Relaxed structures from a DFT study of these cases:
- a 2-atom Cu cluster on α-cristobalite SiO2(101) with 4.9 F per nm²
- a single Cu adatom on α-cristobalite SiO2(101) with 4.9 F per nm²
- a 3-atom Cu cluster on α-cristobalite SiO2(101) with 4.9 F per nm²
- a 4-atom Cu cluster on α-cristobalite SiO2(101) with 4.9 F per nm²
- a 5-atom Cu cluster on α-cristobalite SiO2(101) with 4.9 F per nm²
- a 6-atom Cu cluster on α-cristobalite SiO2(101) with 4.9 F per nm²

They can include metastable forms and reference structures, such as a clean host or a free molecule. Learned potentials proposed many of the starting structures, and made any amorphous part.

A slab (Cu5F8H8O56Si32, net moment 1 μB), relaxed in r2SCAN+rVV10 with the first 40 atoms held:
109
Lattice="12.8567 0 0 -2.0524 12.6918 0 0 0 26.7" pbc="T T F"
H 7.08 2.814 2
H 3.353 5.987 2
H -0.375 9.16 2
H 8.755 12.333 2
H 1.73 0.184 2.474
H 10.859 3.357 2.474
H 7.132 6.53 2.474
H 3.405 9.703 2.474
O 5.86 1.102 3.332
O 2.133 4.275 3.332
O 11.262 7.448 3.332
O 7.535 10.621 3.332
Si 6.589 2.542 3.355
Si 2.862 5.715 3.355
Si -0.866 8.888 3.355
Si 8.264 12.061 3.355
Si 2.254 0.294 3.843
O 9.267 0.518 3.774
Si 11.383 3.467 3.843
O 5.539 3.691 3.774
Si 7.656 6.64 3.843
O 1.812 6.864 3.774
Si 3.929 9.813 3.843
O 10.941 10.037 3.774
O 0 2.816 3.898
O 9.129 5.989 3.898
O 5.402 9.162 3.898
O 1.675 12.335 3.898
Si 5.232 0.017 4.345
O 2.383 1.84 4.29
Si 1.505 3.19 4.345
O 11.512 5.013 4.29
Si 10.634 6.363 4.345
O 7.785 8.186 4.29
Si 6.907 9.536 4.345
O 4.058 11.359 4.29
O 7.806 2.578 4.414
O 4.078 5.75 4.414
O 0.351 8.923 4.414
O 9.48 12.096 4.414
Si 9.103 1.719 4.846
Si 5.376 4.892 4.846
Si 1.649 8.065 4.845
Si 10.779 11.237 4.847
O 10.408 2.672 4.867
O 6.68 5.846 4.866
O 2.953 9.02 4.866
O -0.773 12.192 4.864
O 5.265 0.643 5.836
O 1.542 3.835 5.827
O 10.664 6.99 5.832
O 6.932 10.163 5.835
O 8.888 1.132 6.335
O 5.171 4.297 6.331
O 1.445 7.475 6.332
O 10.59 10.635 6.329
Si 4.714 0.378 7.326
O 0.243 2.109 7.269
Si 0.976 3.548 7.31
O 9.354 5.281 7.307
Si 10.095 6.719 7.318
O 5.61 8.456 7.306
Si 6.373 9.88 7.32
O 1.927 11.63 7.34
O 3.667 1.532 7.734
O -0.071 4.702 7.725
O 9.043 7.872 7.712
O 5.333 11.049 7.729
Si 9.52 1.29 7.816
Si 5.775 4.454 7.824
Si 2.046 7.616 7.826
Si -1.675 10.796 7.828
O 10.99 0.641 7.861
O 7.244 3.79 7.897
O 3.514 6.952 7.899
O -0.196 10.146 7.91
O 9.644 2.839 8.246
O 5.922 6.009 8.235
O 2.202 9.171 8.248
O -1.523 12.361 8.199
Si 12.5 1.008 8.286
Si 8.752 4.175 8.31
Si 5.023 7.339 8.307
Si 1.314 10.506 8.312
O 5.934 0.42 8.386
O 2.183 3.579 8.381
O 11.305 6.75 8.384
O 7.574 9.905 8.391
O 8.549 0.495 8.842
Si 3.489 2.737 8.797
O 4.788 3.684 8.836
Si -0.246 5.902 8.795
O 1.054 6.851 8.834
Si 8.887 9.063 8.8
O 10.195 9.993 8.807
Si 5.181 12.253 8.787
F 12.573 1.644 9.723
F 8.789 4.749 9.771
F 5.064 7.913 9.769
F 1.383 11.076 9.794
F 3.286 2.137 10.23
F -0.449 5.307 10.228
F 8.687 8.417 10.212
F 4.992 11.682 10.238
Cu 7.85 12.072 10.869
Cu 10.105 11.812 11.241
Cu -0.507 11.307 11.298
Cu 8.581 10.538 12.447
Cu 10.893 10.174 12.691

A slab (Cu5F8H8O56Si32, net moment 1 μB), relaxed in r2SCAN+rVV10 with the first 40 atoms held:
109
Lattice="12.8567 0 0 -2.0524 12.6918 0 0 0 26.7" pbc="T T F"
H 7.08 2.814 2
H 3.353 5.987 2
H -0.375 9.16 2
H 8.755 12.333 2
H 1.73 0.184 2.474
H 10.859 3.357 2.474
H 7.132 6.53 2.474
H 3.405 9.703 2.474
O 5.86 1.102 3.332
O 2.133 4.275 3.332
O 11.262 7.448 3.332
O 7.535 10.621 3.332
Si 6.589 2.542 3.355
Si 2.862 5.715 3.355
Si -0.866 8.888 3.355
Si 8.264 12.061 3.355
Si 2.254 0.294 3.843
O 9.267 0.518 3.774
Si 11.383 3.467 3.843
O 5.539 3.691 3.774
Si 7.656 6.64 3.843
O 1.812 6.864 3.774
Si 3.929 9.813 3.843
O 10.941 10.037 3.774
O 0 2.816 3.898
O 9.129 5.989 3.898
O 5.402 9.162 3.898
O 1.675 12.335 3.898
Si 5.232 0.017 4.345
O 2.383 1.84 4.29
Si 1.505 3.19 4.345
O 11.512 5.013 4.29
Si 10.634 6.363 4.345
O 7.785 8.186 4.29
Si 6.907 9.536 4.345
O 4.058 11.359 4.29
O 7.806 2.578 4.414
O 4.078 5.75 4.414
O 0.351 8.923 4.414
O 9.48 12.096 4.414
Si 9.103 1.719 4.845
Si 5.378 4.892 4.846
Si 1.649 8.065 4.846
Si 10.778 11.238 4.845
O 10.407 2.673 4.866
O 6.679 5.85 4.864
O 2.953 9.019 4.866
O -0.775 12.192 4.865
O 5.266 0.645 5.831
O 1.528 3.816 5.835
O 10.667 6.994 5.833
O 6.929 10.17 5.834
O 8.897 1.127 6.331
O 5.193 4.293 6.329
O 1.446 7.474 6.333
O 10.573 10.644 6.33
Si 4.687 0.369 7.31
O 0.201 2.111 7.304
Si 0.958 3.539 7.319
O 9.355 5.284 7.301
Si 10.102 6.718 7.318
O 5.619 8.463 7.306
Si 6.367 9.896 7.321
O 1.899 11.621 7.3
O 3.628 1.522 7.691
O -0.079 4.706 7.726
O 9.057 7.877 7.725
O 5.328 11.056 7.741
Si 9.498 1.279 7.824
Si 5.775 4.447 7.832
Si 2.043 7.631 7.828
Si -1.682 10.801 7.824
O 10.962 0.607 7.903
O 7.253 3.804 7.932
O 3.513 6.972 7.909
O -0.214 10.138 7.9
O 9.657 2.834 8.234
O 5.912 6.01 8.222
O 2.188 9.183 8.245
O -1.538 12.356 8.235
Si 12.472 0.994 8.307
Si 8.77 4.171 8.306
Si 5.025 7.344 8.3
Si 1.296 10.519 8.307
O 5.89 0.41 8.384
O 2.159 3.562 8.393
O 11.305 6.748 8.394
O 7.579 9.921 8.386
O 8.502 0.521 8.834
Si 3.471 2.711 8.777
O 4.772 3.647 8.796
Si -0.24 5.905 8.795
O 1.055 6.857 8.835
Si 8.889 9.078 8.792
O 10.185 10.028 8.831
Si 5.15 12.267 8.798
F 12.517 1.569 9.769
F 8.884 4.765 9.77
F 5.101 7.944 9.763
F 1.342 11.1 9.766
F 3.265 2.057 10.19
F -0.433 5.312 10.233
F 8.685 8.482 10.226
F 4.948 11.686 10.241
Cu 7.055 4.507 11.447
Cu 5.267 6.045 11.479
Cu 6.602 2.252 11.748
Cu 3.099 5.237 11.658
Cu 4.88 3.781 11.816

A slab (Cu5F8H8O56Si32, net moment 1 μB), relaxed in r2SCAN+rVV10 with the first 40 atoms held:
109
Lattice="12.8567 0 0 -2.0524 12.6918 0 0 0 26.7" pbc="T T F"
H 7.08 2.814 2
H 3.353 5.987 2
H -0.375 9.16 2
H 8.755 12.333 2
H 1.73 0.184 2.474
H 10.859 3.357 2.474
H 7.132 6.53 2.474
H 3.405 9.703 2.474
O 5.86 1.102 3.332
O 2.133 4.275 3.332
O 11.262 7.448 3.332
O 7.535 10.621 3.332
Si 6.589 2.542 3.355
Si 2.862 5.715 3.355
Si -0.866 8.888 3.355
Si 8.264 12.061 3.355
Si 2.254 0.294 3.843
O 9.267 0.518 3.774
Si 11.383 3.467 3.843
O 5.539 3.691 3.774
Si 7.656 6.64 3.843
O 1.812 6.864 3.774
Si 3.929 9.813 3.843
O 10.941 10.037 3.774
O 0 2.816 3.898
O 9.129 5.989 3.898
O 5.402 9.162 3.898
O 1.675 12.335 3.898
Si 5.232 0.017 4.345
O 2.383 1.84 4.29
Si 1.505 3.19 4.345
O 11.512 5.013 4.29
Si 10.634 6.363 4.345
O 7.785 8.186 4.29
Si 6.907 9.536 4.345
O 4.058 11.359 4.29
O 7.806 2.578 4.414
O 4.078 5.75 4.414
O 0.351 8.923 4.414
O 9.48 12.096 4.414
Si 9.103 1.719 4.845
Si 5.376 4.891 4.846
Si 1.649 8.065 4.845
Si 10.78 11.237 4.848
O 10.408 2.673 4.867
O 6.68 5.846 4.866
O 2.954 9.018 4.865
O -0.776 12.196 4.864
O 5.271 0.662 5.826
O 1.52 3.814 5.839
O 10.657 6.996 5.831
O 6.935 10.165 5.833
O 8.9 1.124 6.33
O 5.174 4.296 6.331
O 1.445 7.474 6.331
O 10.599 10.635 6.332
O 1.914 11.607 7.241
Si 4.699 0.356 7.303
O 0.211 2.117 7.338
Si 0.974 3.541 7.332
O 9.372 5.274 7.316
Si 10.101 6.717 7.318
O 5.655 8.441 7.317
Si 6.381 9.885 7.321
O 3.646 1.503 7.725
O 9.048 7.863 7.737
O 5.328 11.035 7.732
Si 9.497 1.271 7.825
Si 5.781 4.438 7.823
O -0.066 4.698 7.763
Si 2.067 7.627 7.817
Si -1.66 10.791 7.83
O 10.965 0.606 7.906
O 7.255 3.784 7.892
O 3.534 6.96 7.876
O -0.185 10.146 7.926
O 9.653 2.824 8.244
O 2.215 9.178 8.235
O -1.528 12.354 8.218
Si 12.475 0.981 8.311
Si 8.762 4.161 8.307
O 5.924 5.989 8.25
Si 5.04 7.331 8.308
Si 1.335 10.523 8.289
O 5.898 0.386 8.381
O 2.192 3.565 8.388
O 11.325 6.763 8.37
O 7.594 9.933 8.382
O 8.504 0.502 8.83
Si 3.496 2.708 8.791
O 4.799 3.65 8.825
Si -0.225 5.929 8.795
O 1.093 6.84 8.829
Si 8.891 9.074 8.796
O 10.195 10.012 8.818
Si 5.157 12.239 8.795
F 1.471 11.172 9.714
F 12.515 1.529 9.794
F 8.806 4.733 9.772
F 5.067 7.901 9.772
F 3.289 2.121 10.228
F 8.665 8.486 10.231
F 4.957 11.653 10.233
F -0.46 5.362 10.251
Cu -1.04 7.646 11.437
Cu -1.439 9.907 11.554
Cu -1.78 12.18 11.559
Cu 0.629 9.041 12.204
Cu 0.234 11.345 12.319

A slab (Cu5F8H8O56Si32, net moment 1 μB), relaxed in r2SCAN+rVV10 with the first 40 atoms held:
109
Lattice="12.8567 0 0 -2.0524 12.6918 0 0 0 26.7" pbc="T T F"
H 7.08 2.814 2
H 3.353 5.987 2
H -0.375 9.16 2
H 8.755 12.333 2
H 1.73 0.184 2.474
H 10.859 3.357 2.474
H 7.132 6.53 2.474
H 3.405 9.703 2.474
O 5.86 1.102 3.332
O 2.133 4.275 3.332
O 11.262 7.448 3.332
O 7.535 10.621 3.332
Si 6.589 2.542 3.355
Si 2.862 5.715 3.355
Si -0.866 8.888 3.355
Si 8.264 12.061 3.355
Si 2.254 0.294 3.843
O 9.267 0.518 3.774
Si 11.383 3.467 3.843
O 5.539 3.691 3.774
Si 7.656 6.64 3.843
O 1.812 6.864 3.774
Si 3.929 9.813 3.843
O 10.941 10.037 3.774
O 0 2.816 3.898
O 9.129 5.989 3.898
O 5.402 9.162 3.898
O 1.675 12.335 3.898
Si 5.232 0.017 4.345
O 2.383 1.84 4.29
Si 1.505 3.19 4.345
O 11.512 5.013 4.29
Si 10.634 6.363 4.345
O 7.785 8.186 4.29
Si 6.907 9.536 4.345
O 4.058 11.359 4.29
O 7.806 2.578 4.414
O 4.078 5.75 4.414
O 0.351 8.923 4.414
O 9.48 12.096 4.414
Si 9.103 1.718 4.846
Si 5.376 4.891 4.847
Si 1.649 8.065 4.847
Si 10.777 11.238 4.845
O 10.407 2.672 4.866
O 6.682 5.842 4.867
O 2.952 9.02 4.864
O -0.775 12.193 4.865
O 5.284 0.637 5.834
O 1.527 3.819 5.835
O 10.658 6.983 5.838
O 6.953 10.196 5.819
O 8.888 1.129 6.332
O 5.175 4.306 6.345
O 1.448 7.478 6.334
O 10.571 10.646 6.33
O 5.609 8.472 7.207
Si 4.697 0.395 7.314
O 0.18 2.138 7.314
Si 0.944 3.562 7.316
O 9.333 5.295 7.332
Si 10.088 6.726 7.326
Si 6.358 9.904 7.289
O 1.833 11.691 7.323
O 3.71 1.626 7.653
O -0.073 4.744 7.72
O 9.051 7.897 7.714
O 5.312 11.062 7.697
Si 9.479 1.281 7.829
Si 5.779 4.51 7.828
Si 2.04 7.666 7.83
Si -1.703 10.817 7.829
O 10.948 0.621 7.908
O 3.513 7.015 7.915
O -0.236 10.153 7.927
O 7.226 3.823 7.958
O 9.62 2.836 8.242
O 5.915 6.067 8.213
O 2.181 9.229 8.21
O -1.551 12.377 8.224
Si 12.455 1.012 8.311
Si 8.752 4.183 8.342
Si 5.027 7.411 8.276
Si 1.273 10.551 8.317
O 5.884 0.399 8.405
O 2.149 3.576 8.391
O 11.291 6.764 8.4
O 7.544 9.915 8.382
O 8.488 0.508 8.833
Si 3.462 2.746 8.78
Si -0.242 5.938 8.797
O 1.04 6.906 8.834
Si 8.866 9.09 8.789
O 10.148 10.061 8.831
Si 5.146 12.239 8.791
O 4.752 3.756 8.865
F 5.155 8.12 9.676
F 12.505 1.578 9.775
F 8.841 4.746 9.805
F 1.337 11.109 9.784
F 3.306 2.045 10.168
F -0.426 5.333 10.231
F 8.674 8.486 10.22
F 4.952 11.615 10.212
Cu 4.706 4.66 10.701
Cu 2.629 5.523 11.522
Cu 4.681 6.611 11.909
Cu 6.416 5.056 12.283
Cu 4.213 4.474 12.938

A slab (Cu5F8H8O56Si32, net moment 1 μB), relaxed in r2SCAN+rVV10 with the first 40 atoms held:
109
Lattice="12.8567 0 0 -2.0524 12.6918 0 0 0 26.7" pbc="T T F"
H 7.08 2.814 2
H 3.353 5.987 2
H -0.375 9.16 2
H 8.755 12.333 2
H 1.73 0.184 2.474
H 10.859 3.357 2.474
H 7.132 6.53 2.474
H 3.405 9.703 2.474
O 5.86 1.102 3.332
O 2.133 4.275 3.332
O 11.262 7.448 3.332
O 7.535 10.621 3.332
Si 6.589 2.542 3.355
Si 2.862 5.715 3.355
Si -0.866 8.888 3.355
Si 8.264 12.061 3.355
Si 2.254 0.294 3.843
O 9.267 0.518 3.774
Si 11.383 3.467 3.843
O 5.539 3.691 3.774
Si 7.656 6.64 3.843
O 1.812 6.864 3.774
Si 3.929 9.813 3.843
O 10.941 10.037 3.774
O 0 2.816 3.898
O 9.129 5.989 3.898
O 5.402 9.162 3.898
O 1.675 12.335 3.898
Si 5.232 0.017 4.345
O 2.383 1.84 4.29
Si 1.505 3.19 4.345
O 11.512 5.013 4.29
Si 10.634 6.363 4.345
O 7.785 8.186 4.29
Si 6.907 9.536 4.345
O 4.058 11.359 4.29
O 7.806 2.578 4.414
O 4.078 5.75 4.414
O 0.351 8.923 4.414
O 9.48 12.096 4.414
Si 9.103 1.717 4.848
Si 5.376 4.892 4.847
Si 1.649 8.065 4.846
Si 10.779 11.238 4.846
O 10.407 2.672 4.868
O 6.68 5.847 4.865
O 2.953 9.021 4.865
O -0.773 12.192 4.864
O 5.253 0.657 5.827
O 1.55 3.845 5.821
O 10.655 6.989 5.835
O 6.948 10.165 5.83
O 8.905 1.122 6.343
O 5.177 4.299 6.333
O 1.447 7.474 6.331
O 10.579 10.652 6.334
O 0.25 2.106 7.235
Si 4.713 0.394 7.322
Si 0.977 3.549 7.3
O 9.335 5.306 7.333
Si 10.1 6.73 7.329
O 5.632 8.472 7.324
Si 6.393 9.895 7.318
O 1.952 11.636 7.352
O 3.667 1.541 7.741
O -0.077 4.696 7.716
O 9.071 7.9 7.742
O 5.352 11.073 7.694
Si 9.542 1.306 7.817
Si 5.772 4.463 7.829
Si 2.052 7.622 7.824
Si -1.66 10.812 7.822
O 11.01 0.659 7.897
O 7.238 3.796 7.915
O 3.526 6.969 7.889
O -0.186 10.158 7.878
O 9.64 2.856 8.227
O 5.927 6.019 8.231
O 2.199 9.175 8.243
O -1.508 12.368 8.225
O 5.964 0.469 8.345
Si 12.533 1.024 8.287
Si 8.742 4.187 8.328
Si 5.03 7.35 8.312
Si 1.317 10.517 8.323
O 2.175 3.58 8.378
O 11.319 6.75 8.384
O 7.6 9.946 8.382
Si 3.484 2.747 8.803
O 4.775 3.704 8.837
Si -0.234 5.895 8.79
O 1.068 6.84 8.826
Si 8.909 9.107 8.807
O 10.22 10.035 8.834
Si 5.162 12.252 8.768
O 8.565 0.485 8.853
F -0.18 1.682 9.707
F 8.791 4.747 9.794
F 5.067 7.915 9.777
F 1.345 11.071 9.792
F 3.28 2.156 10.237
F -0.437 5.3 10.222
F 8.699 8.514 10.243
F 4.917 11.655 10.191
Cu 9.427 0.45 10.71
Cu 8.617 11.365 11.702
Cu 11.236 0.934 12.021
Cu 9.314 2.28 12.226
Cu 9.199 0.038 12.968

A slab (Cu5F8H8O56Si32, net moment 1 μB), relaxed in PBEsol with the first 40 atoms held:
109
Lattice="12.8567 0 0 -2.0524 12.6918 0 0 0 26.7" pbc="T T F"
H 7.08 2.814 2
H 3.353 5.987 2
H -0.375 9.16 2
H 8.755 12.333 2
H 1.73 0.184 2.474
H 10.859 3.357 2.474
H 7.132 6.53 2.474
H 3.405 9.703 2.474
O 5.86 1.102 3.332
O 2.133 4.275 3.332
O 11.262 7.448 3.332
O 7.535 10.621 3.332
Si 6.589 2.542 3.355
Si 2.862 5.715 3.355
Si -0.866 8.888 3.355
Si 8.264 12.061 3.355
Si 2.254 0.294 3.843
O 9.267 0.518 3.774
Si 11.383 3.467 3.843
O 5.539 3.691 3.774
Si 7.656 6.64 3.843
O 1.812 6.864 3.774
Si 3.929 9.813 3.843
O 10.941 10.037 3.774
O 0 2.816 3.898
O 9.129 5.989 3.898
O 5.402 9.162 3.898
O 1.675 12.335 3.898
Si 5.232 0.017 4.345
O 2.383 1.84 4.29
Si 1.505 3.19 4.345
O 11.512 5.013 4.29
Si 10.634 6.363 4.345
O 7.785 8.186 4.29
Si 6.907 9.536 4.345
O 4.058 11.359 4.29
O 7.806 2.578 4.414
O 4.078 5.75 4.414
O 0.351 8.923 4.414
O 9.48 12.096 4.414
Si 9.106 1.718 4.858
O 10.414 2.675 4.883
Si 5.38 4.89 4.86
O 6.686 5.849 4.882
Si 1.653 8.064 4.859
O 2.959 9.022 4.882
Si 10.781 11.237 4.858
O -0.768 12.194 4.882
O 5.267 0.641 5.843
O 1.532 3.812 5.847
O 10.663 6.986 5.846
O 6.933 10.161 5.846
O 8.9 1.133 6.354
O 5.188 4.302 6.356
O 1.451 7.48 6.357
O 10.573 10.65 6.354
Si 4.698 0.383 7.338
Si 0.969 3.552 7.344
Si 10.104 6.729 7.344
Si 6.377 9.905 7.346
O 0.205 2.123 7.353
O 9.346 5.295 7.357
O 5.62 8.472 7.363
O 1.896 11.638 7.35
O 3.646 1.551 7.721
O -0.073 4.728 7.74
O 9.059 7.9 7.743
O 5.334 11.075 7.751
O 10.97 0.603 7.938
Si 9.506 1.29 7.854
Si 5.779 4.46 7.865
Si 2.051 7.641 7.86
O -0.209 10.13 7.933
Si -1.676 10.811 7.853
O 7.252 3.788 7.958
O 3.519 6.964 7.951
O 9.675 2.846 8.277
O 5.941 6.022 8.27
O 2.21 9.196 8.285
O -1.516 12.367 8.276
O 5.904 0.433 8.418
Si 12.478 1.002 8.361
O 2.174 3.595 8.423
Si 8.764 4.174 8.363
O 11.31 6.775 8.423
Si 5.03 7.348 8.364
O 7.588 9.954 8.421
Si 1.299 10.527 8.359
Si 3.483 2.733 8.823
Si -0.235 5.919 8.827
Si 8.895 9.094 8.828
Si 5.162 12.274 8.832
O 8.517 0.533 8.883
O 4.784 3.683 8.868
O 1.059 6.881 8.883
O 10.195 10.048 8.881
F 12.514 1.559 9.838
F 8.846 4.744 9.846
F 5.089 7.928 9.842
F 1.333 11.09 9.834
F 3.267 2.092 10.245
F -0.443 5.32 10.27
F 8.685 8.494 10.269
F 4.956 11.674 10.274
Cu 7.036 4.466 11.684
Cu 5.243 5.992 11.702
Cu 4.885 3.749 12.207
Cu 3.114 5.197 12.17
Cu 6.624 2.262 12.289

A slab (Cu5F8H8O56Si32, net moment 1 μB), relaxed in rev-vdW-DF2 with the first 40 atoms held:
109
Lattice="12.8567 0 0 -2.0524 12.6918 0 0 0 26.7" pbc="T T F"
H 7.08 2.814 2
H 3.353 5.987 2
H -0.375 9.16 2
H 8.755 12.333 2
H 1.73 0.184 2.474
H 10.859 3.357 2.474
H 7.132 6.53 2.474
H 3.405 9.703 2.474
O 5.86 1.102 3.332
O 2.133 4.275 3.332
O 11.262 7.448 3.332
O 7.535 10.621 3.332
Si 6.589 2.542 3.355
Si 2.862 5.715 3.355
Si -0.866 8.888 3.355
Si 8.264 12.061 3.355
Si 2.254 0.294 3.843
O 9.267 0.518 3.774
Si 11.383 3.467 3.843
O 5.539 3.691 3.774
Si 7.656 6.64 3.843
O 1.812 6.864 3.774
Si 3.929 9.813 3.843
O 10.941 10.037 3.774
O 0 2.816 3.898
O 9.129 5.989 3.898
O 5.402 9.162 3.898
O 1.675 12.335 3.898
Si 5.232 0.017 4.345
O 2.383 1.84 4.29
Si 1.505 3.19 4.345
O 11.512 5.013 4.29
Si 10.634 6.363 4.345
O 7.785 8.186 4.29
Si 6.907 9.536 4.345
O 4.058 11.359 4.29
O 7.806 2.578 4.414
O 4.078 5.75 4.414
O 0.351 8.923 4.414
O 9.48 12.096 4.414
Si 9.104 1.715 4.864
O 10.416 2.674 4.893
Si 5.379 4.888 4.867
O 6.688 5.849 4.892
Si 1.65 8.061 4.865
O 2.961 9.02 4.892
Si 10.779 11.234 4.864
O -0.766 12.193 4.892
O 5.268 0.65 5.844
O 1.53 3.824 5.846
O 10.667 7.002 5.843
O 6.935 10.176 5.844
O 8.888 1.112 6.356
O 5.177 4.287 6.361
O 1.435 7.461 6.358
O 10.563 10.632 6.356
Si 4.68 0.377 7.332
O 0.202 2.103 7.327
Si 0.951 3.547 7.337
O 9.342 5.274 7.309
Si 10.086 6.722 7.332
O 5.61 8.451 7.311
Si 6.355 9.898 7.334
O 1.886 11.621 7.324
O 3.615 1.542 7.71
O -0.108 4.712 7.738
O 9.023 7.881 7.735
O 5.297 11.06 7.743
O 10.968 0.573 7.935
Si 9.5 1.263 7.858
Si 5.774 4.439 7.872
O 3.514 6.93 7.939
Si 2.044 7.615 7.862
O -0.212 10.099 7.935
Si -1.682 10.784 7.859
O 7.25 3.764 7.964
Si 12.48 0.984 8.348
O 9.68 2.826 8.271
Si 8.771 4.162 8.34
O 5.941 6.006 8.278
Si 5.029 7.338 8.337
O 2.216 9.176 8.282
Si 1.301 10.508 8.347
O -1.511 12.345 8.277
O 5.878 0.427 8.427
O 2.15 3.594 8.429
O 11.283 6.767 8.43
O 7.557 9.939 8.427
Si 3.458 2.72 8.822
Si -0.262 5.904 8.833
Si 8.866 9.074 8.83
Si 5.136 12.257 8.834
O 8.501 0.51 8.885
O 4.77 3.663 8.873
O 1.045 6.856 8.886
O 10.177 10.022 8.882
F 12.52 1.567 9.821
F 8.874 4.767 9.81
F 5.086 7.963 9.8
F 1.342 11.094 9.819
F 3.235 2.057 10.24
F -0.469 5.294 10.276
F 8.655 8.46 10.271
F 4.928 11.646 10.277
Cu 7.034 4.492 11.793
Cu 5.221 6.042 11.822
Cu 3.032 5.223 12.113
Cu 6.587 2.215 12.197
Cu 4.83 3.744 12.209

A slab (Cu5F8H8O56Si32, net moment 1 μB), relaxed in PBEsol with the first 40 atoms held:
109
Lattice="12.8567 0 0 -2.0524 12.6918 0 0 0 26.7" pbc="T T F"
H 7.08 2.814 2
H 3.353 5.987 2
H -0.375 9.16 2
H 8.755 12.333 2
H 1.73 0.184 2.474
H 10.859 3.357 2.474
H 7.132 6.53 2.474
H 3.405 9.703 2.474
O 5.86 1.102 3.332
O 2.133 4.275 3.332
O 11.262 7.448 3.332
O 7.535 10.621 3.332
Si 6.589 2.542 3.355
Si 2.862 5.715 3.355
Si -0.866 8.888 3.355
Si 8.264 12.061 3.355
Si 2.254 0.294 3.843
O 9.267 0.518 3.774
Si 11.383 3.467 3.843
O 5.539 3.691 3.774
Si 7.656 6.64 3.843
O 1.812 6.864 3.774
Si 3.929 9.813 3.843
O 10.941 10.037 3.774
O 0 2.816 3.898
O 9.129 5.989 3.898
O 5.402 9.162 3.898
O 1.675 12.335 3.898
Si 5.232 0.017 4.345
O 2.383 1.84 4.29
Si 1.505 3.19 4.345
O 11.512 5.013 4.29
Si 10.634 6.363 4.345
O 7.785 8.186 4.29
Si 6.907 9.536 4.345
O 4.058 11.359 4.29
O 7.806 2.578 4.414
O 4.078 5.75 4.414
O 0.351 8.923 4.414
O 9.48 12.096 4.414
Si 9.106 1.717 4.858
O 10.414 2.675 4.882
Si 5.378 4.89 4.862
O 6.688 5.844 4.883
Si 1.652 8.065 4.859
O 2.958 9.023 4.881
Si 10.78 11.237 4.858
O -0.768 12.195 4.881
O 5.287 0.632 5.843
O 1.528 3.816 5.846
O 10.658 6.981 5.848
O 6.944 10.183 5.835
O 8.895 1.134 6.354
O 5.177 4.313 6.372
O 1.451 7.483 6.357
O 10.574 10.655 6.354
Si 4.707 0.412 7.336
Si 0.956 3.577 7.342
Si 10.093 6.743 7.348
O 5.601 8.485 7.287
Si 6.363 9.916 7.324
O 0.186 2.153 7.369
O 9.326 5.313 7.377
O 1.835 11.708 7.379
O 3.717 1.656 7.655
O -0.063 4.77 7.738
O 9.057 7.925 7.73
O 5.321 11.091 7.724
O 10.961 0.619 7.944
Si 9.494 1.298 7.856
Si 5.788 4.517 7.863
Si 2.046 7.677 7.86
Si -1.691 10.829 7.859
O 7.234 3.812 7.991
O 3.512 6.998 7.96
O -0.226 10.147 7.957
O 2.209 9.243 8.246
O 9.653 2.856 8.271
O 5.933 6.073 8.265
O -1.522 12.39 8.266
O 5.898 0.441 8.43
Si 12.466 1.02 8.37
O 2.165 3.613 8.423
Si 8.758 4.192 8.391
O 11.297 6.794 8.429
Si 5.022 7.411 8.353
O 7.558 9.952 8.416
Si 1.28 10.557 8.372
Si 3.466 2.752 8.814
Si -0.237 5.955 8.833
Si 8.876 9.109 8.825
Si 5.157 12.27 8.826
O 8.504 0.539 8.882
O 4.769 3.758 8.921
O 1.043 6.934 8.886
O 10.164 10.082 8.881
F 12.51 1.569 9.848
F 5.123 8.078 9.781
F 8.838 4.734 9.87
F 1.331 11.09 9.856
F 3.286 2.007 10.186
F -0.435 5.341 10.269
F 8.677 8.5 10.262
F 4.952 11.659 10.261
Cu 4.755 4.557 10.779
Cu 2.695 5.241 11.786
Cu 4.719 6.372 12.178
Cu 6.511 4.851 12.352
Cu 4.37 4.121 13.017
